Relaxed structures from a DFT study of interstitial H in amorphous In-Ga-Zn oxide (In:Ga:Zn = 2:1:3)

They can include metastable forms and reference structures, such as a clean host or a free molecule. Learned potentials proposed many of the starting structures, and made any amorphous part.

A periodic cell (Ga12HIn24O90Zn36, charge +1), relaxed in HSE06:
163
Lattice="12.6289 0 0 0 12.6289 0 0 0 12.6289" pbc="T T T"
O 4.62 1.015 0.084
O 8.284 2.687 0.095
O 10.242 4.896 0.463
Zn 4.174 5.567 0.543
Zn 11.803 11.933 0.512
O 5.696 4.293 0.601
O 0.175 6.945 0.64
O 0.677 0.541 0.842
O 0.547 3.678 0.773
O 7.525 7.212 0.813
O 8.69 10.377 0.777
Zn 11.833 8.705 1.065
In 6.643 11.29 1.101
Zn 9.038 1.342 1.182
Zn 8.848 5.89 1.577
Zn 1.409 2.219 1.76
In 11.372 3.662 1.841
In 1.332 5.56 1.753
O 1.931 10.159 1.776
Zn 4.466 1.008 1.97
Zn 1.689 12.06 2.083
O 6.048 2.218 2.275
O 4.884 6.114 2.293
In 5.949 7.874 2.253
O 10.915 11.829 2.252
O 8.089 12.626 2.274
Ga 9.245 11.146 2.406
Ga 6.037 4.154 2.457
O 6.811 9.747 2.586
O 9.99 2.328 2.681
O 5.434 12.07 2.712
O 2.749 1.148 2.759
O 7.756 4.74 2.887
O 2.474 4.166 2.969
O 12.296 5.11 3.043
O 9.58 6.897 3.01
O 2.154 7.083 3.036
O 11.836 8.817 2.975
Ga 2.47 8.903 3.047
O 0.027 2.383 3.141
O 4.293 9.034 3.116
Zn 11.479 6.825 3.229
In 11.506 0.74 3.478
O 0.608 12.074 3.713
In 6.682 0.852 3.838
Ga 4.96 10.634 3.786
Zn 8.904 3.408 3.933
In 3.621 5.789 4.025
O 9.194 10.336 4.021
Zn 3.722 2.663 4.103
O 5.007 4.12 4.053
O 6.651 7.634 4.202
Zn 0.048 10.266 4.17
Ga 7.663 9.29 4.298
In 0.894 3.851 4.45
In 8.27 6.273 4.537
Zn 10.528 8.669 4.62
O 3.436 11.328 4.586
In 2.159 0.359 4.79
O 1.689 9.192 4.757
O 4.867 1.301 5.03
O 7.527 2.519 5.043
O 11.707 6.945 5.214
O 6.167 10.123 5.188
O 9.552 4.697 5.301
O 10.954 0.441 5.42
O 2.175 2.355 5.365
O 1.92 5.45 5.445
O 8.835 8.171 5.425
O 7.756 12.481 5.394
In 1.06 7.331 5.527
Zn 6.048 3.772 5.672
O 11.518 9.97 5.726
Zn 10.038 11.332 5.724
Zn 5.532 8.236 5.849
O 12.065 3.378 5.858
O 4.31 6.56 5.883
Zn 11.296 5.191 6.005
O 7.054 5.377 6.017
Ga 8.04 1.36 6.416
In 2.749 10.509 6.374
H 3.54 7.926 6.496
O 1.398 12.077 6.527
Ga 11.341 1.85 6.571
O 3.777 8.793 6.893
In 6.814 11.241 6.927
Zn 8.594 4.538 6.991
In 4.684 1.225 7.112
O 9.598 1.97 7.143
O 8.921 10.636 7.149
Zn 1.619 2.546 7.256
O 4.993 3.419 7.297
Zn 8.838 8.592 7.327
O 4.673 11.589 7.305
In 3.713 5.258 7.45
Zn 6.669 6.565 7.456
O 0.96 7.929 7.527
O 6.78 8.505 7.451
Zn 12.018 9.182 7.458
O 6.756 0.863 7.707
O 11.646 5.509 7.908
O 12.552 1.676 8.004
O 8.667 6.394 8.02
O 2.964 1.422 8.23
O 2.018 4.257 8.172
O 8.007 3.644 8.522
O 10.492 8.338 8.542
In 0.675 12.163 8.505
O 2.343 10.612 8.619
O 5.447 5.807 8.691
Ga 10.396 6.514 8.713
In 0.824 6.049 8.848
Zn 2.725 8.593 8.763
O 12.009 10.57 8.832
Zn 9.043 2.151 8.995
O 7.083 10.965 9.05
Zn 9.19 11.005 9.01
Ga 4.111 11.055 9.007
O 2.806 6.703 9.162
In 6.086 3.814 9.288
Zn 6.441 9.102 9.311
Zn 3.07 2.806 9.575
O 9.223 0.302 9.714
Zn 12.475 2.974 9.685
O 4.542 9.367 9.676
Zn 8.002 6.408 9.887
In 6.782 0.175 9.954
O 4.69 12.354 10.128
O 10.552 2.66 10.337
Zn 4.21 5.983 10.303
O 12.439 0.206 10.388
O 6.543 2.132 10.428
O 4.273 4.016 10.382
O 9.934 5.823 10.406
O 0.059 7.525 10.415
O 0.105 4.815 10.511
In 11.522 9.337 10.477
O 7.43 8.075 10.618
Ga 10.752 0.819 10.686
O 1.527 2.407 10.725
O 9.615 10.234 10.739
O 7.362 4.91 10.917
In 9.191 3.97 11.403
Zn 1.287 0.712 11.607
Zn 4.492 8.868 11.612
Zn 1.474 4.048 11.709
In 11.503 6.196 11.755
Zn 1.555 7.229 11.765
O 2.546 8.809 11.765
O 4.885 6.945 11.866
Zn 8.966 11.684 11.862
O 2.452 11.766 11.892
Ga 4.277 12.045 11.883
O 7.195 12.435 12.033
Zn 6.562 6.012 12.243
In 8.632 8.674 12.161
O 10.583 8.095 12.257
O 10.317 0.387 12.428
O 12.482 10.194 12.389
In 6.243 2.358 12.467
O 2.41 5.566 12.502
Ga 1.729 10.198 12.532
O 5.047 10.505 12.594

A periodic cell (Ga12HIn24O90Zn36, charge +1), relaxed in r2SCAN:
163
Lattice="12.6289 0 0 0 12.6289 0 0 0 12.6289" pbc="T T T"
O 8.347 2.651 0.002
O 4.54 1.037 0.102
O 10.257 4.896 0.455
Zn 11.802 11.867 0.55
O 5.694 4.266 0.601
Zn 4.198 5.582 0.603
O 0.219 6.949 0.655
O 0.668 0.505 0.843
O 0.602 3.69 0.768
O 8.668 10.376 0.771
O 7.564 7.215 0.857
Zn 11.823 8.689 1.07
In 6.654 11.283 1.117
Zn 9.049 1.34 1.173
Zn 8.909 5.902 1.59
Zn 1.401 2.184 1.697
In 11.38 3.667 1.804
In 1.383 5.592 1.79
O 1.922 10.181 1.773
Zn 4.466 1.016 1.998
Zn 1.699 12.059 2.106
O 6.124 2.177 2.225
O 4.904 6.117 2.326
In 5.95 7.89 2.278
O 10.925 11.736 2.294
O 8.134 12.612 2.292
Ga 6.097 4.113 2.443
Ga 9.235 11.074 2.43
O 6.821 9.748 2.624
O 9.988 2.321 2.673
O 5.447 12.089 2.712
O 2.741 1.199 2.763
O 7.808 4.718 2.877
O 12.299 5.117 3.032
O 11.796 8.833 2.96
Ga 2.455 8.93 3.047
O 0.025 2.36 3.092
O 2.514 4.231 3.055
O 9.613 6.888 3.051
O 4.278 9.069 3.126
O 2.187 7.091 3.165
Zn 11.526 6.849 3.28
In 11.443 0.742 3.462
O 0.569 12.123 3.697
In 6.752 0.83 3.839
Ga 4.936 10.672 3.802
Zn 8.98 3.424 3.977
O 5.075 4.07 4.025
Zn 3.74 2.661 4.101
In 3.723 5.782 4.11
O 9.149 10.291 4.061
Zn 12.574 10.322 4.108
O 6.574 7.599 4.271
In 0.853 3.816 4.391
Ga 7.595 9.246 4.38
In 8.258 6.25 4.545
O 3.438 11.446 4.572
Zn 10.503 8.651 4.662
O 1.603 9.359 4.663
In 2.085 0.417 4.795
O 4.962 1.364 5.039
O 7.606 2.48 5.03
O 11.799 7.025 5.247
O 6.098 10.125 5.209
O 9.609 4.717 5.332
O 10.928 0.463 5.435
O 2.202 2.414 5.382
O 7.811 12.425 5.43
O 1.756 5.514 5.452
O 8.81 8.138 5.469
In 1.172 7.553 5.599
Zn 6.079 3.712 5.657
O 11.478 10.006 5.725
Zn 9.972 11.342 5.718
O 12.064 3.417 5.843
Zn 5.178 8.271 5.909
Zn 11.344 5.278 6.02
O 4.465 6.275 6.024
O 7.135 5.267 6.05
Ga 8.106 1.323 6.418
H 1.784 5.094 6.407
In 2.761 10.58 6.361
O 1.372 12.135 6.535
Ga 11.377 1.882 6.566
O 3.465 8.71 6.669
In 6.813 11.159 6.963
In 4.763 1.219 7.118
O 9.627 2.035 7.142
Zn 8.674 4.539 7.065
Zn 6.573 6.63 7.229
O 8.924 10.585 7.181
Zn 1.676 2.578 7.308
O 4.686 11.612 7.34
O 5.158 3.396 7.365
O 6.676 8.575 7.418
Zn 8.784 8.551 7.375
Zn 11.925 9.219 7.463
O 0.872 7.97 7.622
O 6.835 0.879 7.745
O 1.889 4.495 7.729
In 3.887 5.187 7.777
O 11.582 5.515 7.944
O 12.593 1.721 8.014
O 8.618 6.464 8.014
O 3.016 1.451 8.222
Zn 2.781 8.534 8.534
In 0.655 12.15 8.517
O 10.475 8.35 8.616
O 2.296 10.652 8.636
O 8.216 3.716 8.725
O 5.735 5.958 8.848
In 0.794 6.109 8.846
Ga 10.323 6.518 8.763
O 11.886 10.627 8.83
Zn 9.164 2.118 9.002
Zn 9.241 10.984 9.024
Ga 4.056 11.059 9.034
O 7.101 10.966 9.103
O 2.856 6.694 9.193
In 6.204 3.839 9.307
Zn 6.415 9.113 9.309
O 4.503 9.349 9.646
Zn 12.527 2.954 9.687
O 9.239 0.305 9.756
Zn 3.297 2.508 9.769
Zn 7.719 6.413 9.776
In 6.784 0.204 9.944
O 4.142 4.183 9.931
O 4.665 12.373 10.134
O 12.468 0.228 10.402
O 6.241 2.123 10.445
O 10.641 2.648 10.372
Zn 4.295 6.133 10.375
O 0.179 4.779 10.48
O 9.914 5.858 10.455
O 0.092 7.515 10.453
In 11.511 9.323 10.483
O 7.377 8.096 10.625
Ga 10.781 0.814 10.746
O 1.646 2.374 10.765
O 9.6 10.248 10.778
O 7.327 4.912 10.963
In 9.203 4.007 11.315
Zn 1.304 0.681 11.629
Zn 4.527 8.888 11.604
Zn 1.54 4.049 11.701
In 11.529 6.183 11.766
Zn 1.596 7.215 11.755
O 2.612 8.767 11.881
O 2.452 11.733 11.861
Zn 8.941 11.705 11.873
Ga 4.269 12.053 11.898
O 4.947 6.975 11.956
In 8.632 8.656 12.139
O 7.184 12.542 12.074
Zn 6.615 5.984 12.337
O 10.598 8.089 12.266
O 12.488 10.174 12.379
O 10.337 0.356 12.478
In 6.302 2.259 12.529
O 2.464 5.558 12.504
Ga 1.734 10.176 12.533
O 5.078 10.518 12.576

A periodic cell (Ga12HIn24O90Zn36, charge +1), relaxed in HSE06:
163
Lattice="12.6289 0 0 0 12.6289 0 0 0 12.6289" pbc="T T T"
O 8.334 2.644 0.007
O 4.561 1.03 0.106
O 10.257 4.889 0.454
O 5.689 4.266 0.608
Zn 4.196 5.6 0.606
O 0.196 6.923 0.648
Zn 11.794 11.871 0.557
O 0.674 0.49 0.839
O 0.593 3.677 0.777
O 8.665 10.373 0.775
O 7.56 7.215 0.85
Zn 11.827 8.68 1.061
In 6.651 11.279 1.124
Zn 9.049 1.339 1.181
Zn 8.897 5.902 1.594
Zn 1.39 2.163 1.706
In 11.382 3.665 1.802
In 1.37 5.58 1.786
O 1.924 10.169 1.78
Zn 4.473 1.001 1.999
Zn 1.699 12.051 2.113
O 6.117 2.178 2.234
O 4.909 6.133 2.328
In 5.964 7.889 2.298
O 10.899 11.769 2.29
O 8.115 12.613 2.291
Ga 6.091 4.11 2.445
Ga 9.22 11.086 2.434
O 6.838 9.738 2.617
O 9.995 2.335 2.668
O 5.453 12.079 2.725
O 2.747 1.185 2.767
O 7.794 4.724 2.882
O 12.296 5.105 3.023
O 11.789 8.826 2.955
Ga 2.47 8.913 3.042
O 0.014 2.35 3.092
O 2.495 4.234 3.06
O 9.605 6.881 3.054
O 2.202 7.079 3.121
O 4.289 9.078 3.125
Zn 11.515 6.835 3.274
In 11.444 0.741 3.468
O 0.563 12.111 3.7
In 6.738 0.837 3.846
Ga 4.929 10.675 3.818
Zn 8.966 3.433 3.974
O 5.054 4.071 4.013
Zn 3.729 2.652 4.11
In 3.707 5.778 4.088
O 9.148 10.308 4.064
Zn 12.601 10.296 4.121
O 6.586 7.613 4.277
In 0.843 3.806 4.383
Ga 7.597 9.262 4.382
In 8.261 6.266 4.547
Zn 10.502 8.659 4.646
O 3.431 11.447 4.587
O 1.625 9.315 4.665
In 2.069 0.401 4.798
O 4.96 1.367 5.045
O 7.598 2.486 5.034
O 11.783 7.019 5.234
O 6.106 10.137 5.209
O 9.596 4.727 5.331
O 10.944 0.46 5.431
O 2.176 2.392 5.364
O 1.719 5.515 5.439
O 7.775 12.445 5.435
O 8.812 8.151 5.46
Zn 6.074 3.739 5.643
In 1.133 7.539 5.595
O 11.491 9.989 5.73
Zn 9.998 11.333 5.729
O 12.051 3.41 5.823
Zn 5.192 8.256 5.911
O 7.124 5.299 6.034
Zn 11.337 5.27 6.02
O 4.416 6.282 5.995
Ga 8.09 1.334 6.422
H 1.777 5.107 6.384
In 2.789 10.597 6.383
O 1.379 12.12 6.54
Ga 11.379 1.88 6.564
O 3.522 8.763 6.707
In 6.813 11.176 6.959
In 4.779 1.236 7.114
O 9.632 2 7.139
Zn 8.653 4.554 7.055
O 8.92 10.609 7.185
Zn 1.687 2.584 7.296
Zn 6.62 6.634 7.268
O 4.702 11.633 7.349
O 5.162 3.411 7.354
O 6.695 8.574 7.423
Zn 8.796 8.569 7.365
Zn 11.943 9.213 7.479
O 0.89 7.957 7.608
O 1.911 4.505 7.715
O 6.831 0.897 7.754
In 3.9 5.19 7.757
O 11.601 5.541 7.937
O 12.602 1.724 7.999
O 8.635 6.455 8.021
O 3.042 1.474 8.204
Zn 2.804 8.531 8.53
In 0.661 12.138 8.514
O 10.475 8.352 8.612
O 2.315 10.68 8.644
O 8.188 3.702 8.69
O 5.732 5.942 8.838
In 0.81 6.103 8.843
Ga 10.339 6.523 8.761
O 11.934 10.604 8.855
Zn 9.166 2.127 8.993
Zn 9.205 11.001 9.038
Ga 4.076 11.065 9.034
O 7.089 10.984 9.093
O 2.857 6.689 9.187
In 6.203 3.835 9.304
Zn 6.424 9.116 9.312
Zn 12.526 2.935 9.697
O 4.516 9.362 9.661
O 9.232 0.311 9.761
Zn 3.288 2.514 9.767
Zn 7.767 6.405 9.799
O 4.158 4.175 9.924
In 6.773 0.21 9.956
O 4.669 12.371 10.147
O 12.463 0.259 10.373
O 10.624 2.649 10.377
O 9.923 5.837 10.443
Zn 4.303 6.122 10.354
O 0.077 7.509 10.449
O 6.263 2.129 10.455
O 0.179 4.78 10.472
In 11.505 9.318 10.487
O 7.404 8.098 10.624
Ga 10.77 0.813 10.739
O 1.651 2.374 10.775
O 9.606 10.245 10.777
O 7.345 4.906 10.968
In 9.205 3.999 11.343
Zn 1.298 0.667 11.62
Zn 4.507 8.889 11.612
Zn 1.518 4.05 11.71
In 11.519 6.184 11.754
Zn 1.58 7.212 11.765
O 4.939 6.967 11.941
O 2.594 8.764 11.892
O 2.462 11.73 11.878
Zn 8.937 11.699 11.878
Ga 4.279 12.048 11.906
In 8.632 8.66 12.148
O 7.176 12.514 12.069
Zn 6.604 5.985 12.331
O 10.589 8.085 12.256
O 12.489 10.173 12.383
O 10.335 0.353 12.465
In 6.294 2.273 12.531
O 2.454 5.554 12.524
Ga 1.733 10.179 12.542
O 5.078 10.518 12.591

A periodic cell (Ga12HIn24O90Zn36, charge -1), relaxed in r2SCAN:
163
Lattice="12.6289 0 0 0 12.6289 0 0 0 12.6289" pbc="T T T"
O 4.575 1.011 0.081
O 8.318 2.674 0.09
Zn 4.307 5.457 0.381
O 10.284 4.878 0.488
Zn 11.813 11.956 0.527
O 5.581 4.072 0.639
O 0.226 6.937 0.708
O 0.597 3.696 0.828
O 7.588 7.283 0.803
O 8.683 10.403 0.78
O 0.702 0.556 0.851
Zn 11.852 8.7 1.088
In 6.654 11.292 1.102
Zn 9.06 1.377 1.225
Zn 8.853 5.883 1.512
Zn 1.407 2.229 1.788
In 1.427 5.584 1.821
O 1.978 10.221 1.77
In 11.405 3.735 1.914
Zn 4.498 1.033 1.978
Zn 1.707 12.09 2.106
O 4.839 6.143 2.171
In 5.907 7.877 2.189
O 8.136 0.002 2.291
O 6.154 2.103 2.288
O 10.951 11.802 2.279
Ga 6.116 4.017 2.407
Ga 9.272 11.117 2.418
O 6.753 9.738 2.555
O 10.026 2.337 2.711
O 5.44 12.077 2.709
O 2.778 1.206 2.768
O 7.806 4.668 2.836
O 11.89 8.845 2.94
O 9.679 6.726 2.982
O 2.537 4.209 3.085
O 12.373 5.156 3.106
Ga 2.412 8.947 3.064
O 0.073 2.418 3.223
O 2.194 7.104 3.172
O 4.244 9.042 3.165
Zn 11.552 6.928 3.273
In 11.486 0.778 3.497
O 0.59 12.136 3.703
Ga 4.922 10.653 3.773
In 6.754 0.794 3.871
Zn 8.977 3.418 3.998
O 5.105 4.099 4
In 3.793 5.83 4.015
O 9.074 10.382 4.037
Zn 3.752 2.696 4.092
O 6.596 7.564 4.131
Zn 12.523 10.323 4.079
Ga 7.615 9.222 4.25
In 0.934 3.94 4.53
In 8.262 6.223 4.452
O 3.447 11.449 4.577
O 1.57 9.366 4.679
In 2.113 0.441 4.784
O 4.961 1.391 5.065
O 7.607 2.466 5.051
O 12.026 6.907 5.205
Zn 10.696 8.444 5.21
O 6.107 10.083 5.16
O 9.665 4.719 5.324
O 8.787 8.123 5.298
O 10.854 0.504 5.43
O 2.241 2.424 5.418
O 7.792 12.412 5.488
O 2.105 5.502 5.592
Zn 6.073 3.694 5.659
In 1.371 7.508 5.677
O 11.509 10.135 5.715
Zn 9.916 11.311 5.664
Zn 5.157 8.366 5.85
O 4.62 6.367 5.934
O 12.145 3.413 5.977
O 7.164 5.25 5.984
Zn 11.375 5.275 6.089
In 2.685 10.569 6.325
Ga 8.075 1.326 6.462
O 1.386 12.189 6.541
Ga 11.317 1.878 6.596
O 3.378 8.665 6.595
H 10.606 8.037 6.933
Zn 8.692 4.603 7.036
In 6.815 11.084 6.951
In 4.694 1.215 7.135
Zn 6.345 6.536 7.111
O 9.583 2.042 7.2
O 8.92 10.482 7.174
Zn 1.552 2.453 7.283
O 4.981 3.491 7.315
In 3.489 5.163 7.293
Zn 8.735 8.438 7.251
O 4.683 11.563 7.3
O 6.642 8.509 7.37
Zn 11.793 9.114 7.565
O 6.763 0.899 7.747
O 0.847 7.963 7.673
O 11.595 5.536 8.009
O 8.726 6.502 7.955
O 12.497 1.63 8.054
O 1.871 4.152 8.24
O 2.982 1.427 8.259
Zn 2.722 8.527 8.505
In 0.606 12.128 8.511
O 8.104 3.783 8.639
O 2.284 10.636 8.608
O 11.85 10.6 8.824
O 5.83 5.947 8.861
In 0.798 6.075 8.922
O 2.899 6.596 8.901
Ga 10.356 6.564 8.856
Zn 9.296 10.879 9.018
Ga 4.056 11.035 8.989
Zn 9.031 2.191 9.058
O 7.108 10.876 9.085
O 10.44 8.345 9.157
In 6.097 3.829 9.289
Zn 6.414 9.005 9.276
Zn 3.037 2.859 9.561
Zn 7.731 6.272 9.614
O 4.484 9.303 9.574
O 9.219 0.297 9.709
Zn 12.479 3.017 9.684
In 6.828 0.137 9.903
Zn 4.283 6.057 10.144
O 4.718 12.316 10.099
O 10.583 2.656 10.349
O 4.254 4.092 10.309
O 12.435 0.141 10.447
O 6.556 2.112 10.376
O 9.916 5.791 10.5
O 0.213 7.504 10.528
O 0.125 4.8 10.569
O 7.38 7.992 10.638
In 11.592 9.35 10.586
Ga 10.76 0.819 10.692
O 1.528 2.406 10.744
O 9.623 10.33 10.843
O 7.311 4.927 11.019
In 9.174 4.013 11.405
Zn 4.483 8.907 11.544
Zn 1.302 0.718 11.608
Zn 1.507 4.039 11.752
In 11.537 6.188 11.799
O 4.834 6.981 11.778
O 2.458 11.766 11.829
Zn 1.636 7.205 11.87
O 2.583 8.81 11.85
Zn 8.944 11.777 11.905
Ga 4.284 12.052 11.859
Zn 6.665 6.437 11.966
In 8.705 8.723 12.07
O 7.161 12.53 12.06
O 10.639 8.103 12.308
In 6.293 2.259 12.434
O 12.508 10.225 12.412
O 10.338 0.431 12.464
O 2.466 5.538 12.541
Ga 1.752 10.224 12.54
O 5.072 10.504 12.545

A periodic cell (Ga12HIn24O90Zn36, charge -1), relaxed in HSE06:
163
Lattice="12.6289 0 0 0 12.6289 0 0 0 12.6289" pbc="T T T"
O 4.599 1.004 0.083
O 8.3 2.665 0.071
Zn 4.31 5.483 0.4
O 10.284 4.872 0.488
Zn 11.806 11.963 0.531
O 5.558 4.065 0.659
O 0.208 6.912 0.71
O 0.71 0.542 0.843
O 0.591 3.686 0.839
O 7.588 7.292 0.803
O 8.686 10.406 0.784
Zn 11.862 8.694 1.081
In 6.655 11.289 1.105
Zn 9.053 1.389 1.226
Zn 8.843 5.883 1.519
Zn 1.394 2.208 1.794
In 1.419 5.572 1.824
O 1.973 10.213 1.778
In 11.408 3.737 1.911
Zn 4.506 1.022 1.976
Zn 1.704 12.085 2.115
O 4.846 6.165 2.185
In 5.925 7.88 2.212
O 8.118 0.01 2.284
O 6.144 2.105 2.312
O 10.928 11.837 2.273
Ga 6.108 4.01 2.417
Ga 9.259 11.138 2.418
O 6.776 9.731 2.544
O 10.028 2.358 2.705
O 5.45 12.069 2.717
O 2.784 1.196 2.773
O 7.786 4.678 2.844
O 11.878 8.839 2.935
O 9.676 6.703 2.991
O 2.52 4.213 3.094
O 12.374 5.141 3.102
O 2.21 7.097 3.144
Ga 2.429 8.935 3.06
O 0.061 2.407 3.219
O 4.255 9.06 3.162
Zn 11.548 6.917 3.267
In 11.479 0.781 3.499
O 0.579 12.131 3.704
Ga 4.912 10.667 3.786
In 6.743 0.802 3.879
Zn 8.966 3.436 4.001
O 5.082 4.101 3.996
In 3.777 5.821 4.006
O 9.066 10.419 4.042
Zn 3.743 2.684 4.103
O 6.595 7.585 4.15
Zn 12.539 10.298 4.086
Ga 7.618 9.248 4.246
In 0.924 3.928 4.523
In 8.259 6.241 4.456
O 3.438 11.456 4.59
O 1.589 9.337 4.678
In 2.092 0.428 4.785
O 4.961 1.393 5.074
O 7.601 2.476 5.056
O 12.027 6.902 5.196
Zn 10.703 8.434 5.221
O 6.112 10.102 5.155
O 9.65 4.737 5.332
O 8.791 8.141 5.272
O 10.865 0.5 5.424
O 2.215 2.404 5.404
O 7.747 12.436 5.498
Zn 6.068 3.716 5.649
O 2.086 5.504 5.581
In 1.353 7.498 5.675
O 11.527 10.117 5.725
Zn 9.944 11.295 5.676
Zn 5.172 8.369 5.829
O 12.124 3.41 5.949
O 4.591 6.362 5.926
O 7.153 5.277 5.972
Zn 11.369 5.274 6.091
In 2.699 10.575 6.334
Ga 8.058 1.341 6.466
O 1.394 12.179 6.545
Ga 11.319 1.875 6.589
O 3.406 8.693 6.594
H 10.591 8.011 6.943
In 6.816 11.096 6.943
Zn 8.668 4.635 7.038
In 4.713 1.223 7.131
Zn 6.308 6.527 7.118
O 9.588 2.01 7.194
Zn 8.725 8.433 7.226
O 8.912 10.491 7.173
Zn 1.569 2.432 7.285
O 4.973 3.516 7.306
In 3.465 5.152 7.27
O 4.702 11.574 7.304
O 6.642 8.497 7.364
Zn 11.803 9.096 7.584
O 0.869 7.948 7.664
O 6.759 0.93 7.762
O 12.505 1.621 8.033
O 11.616 5.555 8.007
O 8.741 6.502 7.966
O 3.016 1.437 8.246
O 1.871 4.145 8.229
Zn 2.749 8.513 8.482
In 0.602 12.111 8.501
O 8.087 3.765 8.619
O 2.299 10.648 8.6
O 11.886 10.582 8.845
O 5.86 5.943 8.878
In 0.807 6.075 8.929
O 2.906 6.576 8.884
Ga 10.37 6.568 8.855
Zn 9.047 2.193 9.045
Zn 9.264 10.888 9.028
Ga 4.067 11.036 8.984
O 7.099 10.895 9.07
O 10.47 8.339 9.169
In 6.102 3.825 9.279
Zn 6.419 9.009 9.268
Zn 3.038 2.862 9.558
Zn 7.748 6.269 9.62
O 4.49 9.308 9.577
O 9.217 0.295 9.715
Zn 12.487 3.008 9.694
In 6.815 0.144 9.91
Zn 4.295 6.042 10.131
O 4.721 12.302 10.107
O 4.272 4.084 10.294
O 12.437 0.167 10.42
O 6.535 2.113 10.379
O 10.576 2.655 10.351
O 9.938 5.771 10.491
O 0.219 7.497 10.535
O 0.132 4.803 10.568
O 7.4 8.005 10.642
In 11.591 9.346 10.592
Ga 10.756 0.818 10.687
O 1.539 2.409 10.75
O 9.625 10.321 10.844
O 7.333 4.933 11.034
In 9.179 4.016 11.42
Zn 4.467 8.908 11.546
Zn 1.303 0.706 11.597
Zn 1.493 4.04 11.765
In 11.535 6.19 11.789
O 4.833 6.976 11.768
O 2.473 11.763 11.843
Zn 6.672 6.467 11.949
Zn 1.628 7.203 11.89
O 2.577 8.806 11.88
Zn 8.941 11.773 11.903
Ga 4.298 12.046 11.864
O 7.153 12.497 12.046
In 8.713 8.731 12.079
O 10.637 8.1 12.303
In 6.274 2.29 12.42
O 12.512 10.226 12.409
O 10.335 0.428 12.451
Ga 1.754 10.229 12.549
O 2.462 5.535 12.565
O 5.075 10.503 12.556

A periodic cell (Ga12HIn24O90Zn36, charge -1), relaxed in r2SCAN:
163
Lattice="12.6289 0 0 0 12.6289 0 0 0 12.6289" pbc="T T T"
O 4.605 1.01 0.11
O 8.323 2.692 0.125
Zn 4.297 5.514 0.39
O 10.279 4.936 0.488
Zn 11.854 11.991 0.581
O 5.623 4.158 0.658
O 0.208 6.99 0.695
O 0.621 3.744 0.769
O 7.583 7.276 0.798
O 8.744 10.404 0.766
O 0.76 0.565 0.906
Zn 11.829 8.759 1.042
In 6.671 11.292 1.125
Zn 9.092 1.361 1.22
Zn 8.889 5.962 1.566
Zn 1.457 2.292 1.759
In 1.438 5.632 1.802
O 1.95 10.305 1.795
In 11.436 3.752 1.865
Zn 4.505 1.021 2.005
O 4.689 6.323 2.137
In 5.873 7.951 2.193
Zn 1.774 12.173 2.248
O 6.201 2.103 2.254
O 10.967 11.869 2.333
O 8.159 12.604 2.296
Ga 6.21 3.998 2.401
Ga 9.322 11.112 2.409
O 6.833 9.725 2.525
O 10.051 2.357 2.696
O 2.797 1.285 2.802
O 7.879 4.695 2.843
O 5.458 12.088 2.758
O 11.762 8.939 2.92
O 9.686 6.863 3.045
O 0.075 2.494 3.127
O 2.514 4.277 3.065
O 12.369 5.2 3.062
Ga 2.413 9.012 3.05
Zn 11.623 6.944 3.212
O 2.123 7.191 3.191
O 4.231 9.179 3.216
In 11.49 0.869 3.599
O 0.561 12.19 3.77
In 6.835 0.805 3.853
O 5.146 4.156 3.928
Ga 4.805 10.794 3.904
Zn 3.837 2.689 4.017
Zn 9.057 3.44 3.998
In 3.788 5.862 4.01
O 9.109 10.247 3.988
O 6.636 7.548 4.096
Zn 12.519 10.386 4.143
Ga 7.556 9.206 4.272
In 8.278 6.228 4.5
In 0.957 3.912 4.56
Zn 10.497 8.632 4.639
O 1.568 9.46 4.665
O 3.39 11.699 4.688
In 1.819 0.653 5.004
O 7.753 2.434 5.036
O 5.186 1.558 5.09
O 11.92 7.184 5.192
O 6.062 10.088 5.179
O 9.743 4.728 5.337
O 10.604 0.293 5.383
O 2.54 2.589 5.447
O 8.786 8.124 5.419
O 2.176 5.615 5.55
O 7.745 12.357 5.482
Zn 6.083 3.579 5.602
In 1.346 7.567 5.606
O 0.107 1.965 5.694
O 11.415 10.001 5.731
Zn 9.805 11.199 5.669
H 12.5 4.307 5.933
O 4.665 6.403 5.936
O 7.176 5.159 5.955
Zn 11.412 5.504 5.958
Zn 5.127 8.393 5.953
In 2.655 10.644 6.345
Ga 8.125 1.266 6.451
O 3.343 8.737 6.597
O 1.223 12.101 6.645
Ga 11.348 1.38 6.71
Zn 8.72 4.543 7.012
In 6.761 11.114 6.977
In 4.666 1.25 7.095
Zn 6.366 6.474 7.08
O 9.659 1.921 7.222
In 3.481 5.145 7.234
O 8.852 10.474 7.199
Zn 1.422 2.439 7.253
O 4.988 3.493 7.324
Zn 8.702 8.455 7.337
O 4.65 11.591 7.324
O 6.611 8.479 7.401
Zn 11.905 9.212 7.445
O 0.844 7.969 7.626
O 6.774 0.881 7.74
O 11.586 5.53 7.928
O 8.701 6.457 7.917
O 2.905 1.409 8.19
O 1.825 4.141 8.172
O 12.383 1.549 8.297
Zn 2.713 8.527 8.488
O 8.12 3.723 8.605
O 10.491 8.352 8.66
O 2.296 10.629 8.678
In 0.68 12.126 8.696
Ga 10.344 6.526 8.785
O 11.87 10.619 8.84
O 5.846 5.924 8.85
In 0.785 6.069 8.854
O 2.885 6.586 8.867
Zn 9.239 10.941 9.009
Ga 4.066 11.035 9.025
Zn 9.088 2.172 9.06
O 7.066 10.888 9.108
In 6.101 3.809 9.262
Zn 6.403 8.995 9.299
Zn 3.007 2.856 9.485
Zn 7.721 6.267 9.595
O 4.482 9.299 9.596
O 9.256 0.28 9.745
Zn 12.459 3.017 9.738
In 6.811 0.157 9.92
Zn 4.277 6.039 10.108
O 4.709 12.338 10.119
O 4.229 4.072 10.265
O 6.554 2.127 10.404
O 10.567 2.663 10.425
O 0.13 4.825 10.537
O 9.927 5.837 10.458
O 0.157 7.529 10.462
In 11.534 9.325 10.482
O 12.456 0.08 10.617
O 7.41 7.974 10.619
Ga 10.795 0.82 10.736
O 1.544 2.423 10.744
O 9.588 10.243 10.773
O 7.327 4.916 10.999
In 9.172 4.032 11.427
Zn 4.458 8.906 11.565
Zn 1.349 0.772 11.682
Zn 1.557 4.084 11.708
O 4.845 6.98 11.73
In 11.544 6.195 11.78
Zn 1.595 7.265 11.834
O 2.472 11.783 11.814
O 2.566 8.847 11.914
Zn 8.974 11.734 11.871
Ga 4.296 12.052 11.882
Zn 6.662 6.407 11.969
In 8.673 8.705 12.107
O 7.189 12.497 12.06
O 10.633 8.113 12.227
O 12.481 10.234 12.408
O 10.329 0.405 12.491
In 6.297 2.293 12.458
O 2.46 5.606 12.502
Ga 1.72 10.283 12.564
O 5.082 10.502 12.567
